Relaxed point defects in TiPd3 (Pm-3m)

Each is one defect in a periodic cell, named by the atoms that it adds and removes. Nearby atoms may have rearranged, and its site needn't be the most stable one. Unless it was free, the lattice is the bulk crystal's, which may come from another functional.

One Pd vacancy (Pd35Ti12), relaxed in r2SCAN:
47
Lattice="3.8929 7.7858 3.8929 3.8929 3.8929 -7.7858 -7.7858 3.8929 3.8929" pbc="T T T"
Ti 3.892 3.92 -7.757
Pd 2.009 3.916 -5.84
Pd 0.036 5.837 -5.84
Pd 5.777 7.763 -5.839
Ti 0.005 3.892 -3.894
Pd -1.94 5.841 -3.896
Pd 2.004 5.84 -3.914
Ti 0 7.786 -3.893
Ti 3.894 7.759 -3.922
Pd 1.94 9.731 -3.89
Pd 5.839 9.732 -3.893
Pd 0 5.843 -1.95
Pd 1.94 7.789 -1.951
Pd 3.899 9.737 -1.952
Pd -1.943 3.89 -1.945
Pd 1.946 3.893 -1.946
Pd 3.891 5.841 -1.941
Pd -2.003 7.807 -1.948
Pd -0.036 9.734 -1.946
Pd 1.946 11.679 -1.946
Pd -1.885 1.948 0.022
Ti -3.89 3.894 -0.001
Ti -0.001 3.865 0.028
Pd -5.834 5.841 -0.002
Pd -1.946 5.839 0
Pd 1.941 5.837 0.002
Ti -3.892 7.814 -0.028
Ti -0.002 7.785 0.001
Ti 3.893 7.786 0
Pd -2.008 9.731 -0.022
Pd 1.941 9.732 -0.006
Ti -0.003 11.681 0.003
Pd -1.89 3.872 1.948
Pd -0.003 5.843 1.949
Pd -1.95 7.788 1.945
Pd 0 9.732 1.946
Pd 3.895 9.731 1.941
Pd -1.946 11.676 1.942
Pd 0.003 13.621 1.944
Pd -5.833 3.89 1.951
Pd -3.893 5.836 1.95
Pd 1.946 7.789 1.951
Pd -5.897 5.839 3.914
Ti -3.898 7.787 3.894
Ti 0.003 7.783 3.89
Pd -1.941 9.732 3.899
Pd -3.899 9.728 5.845
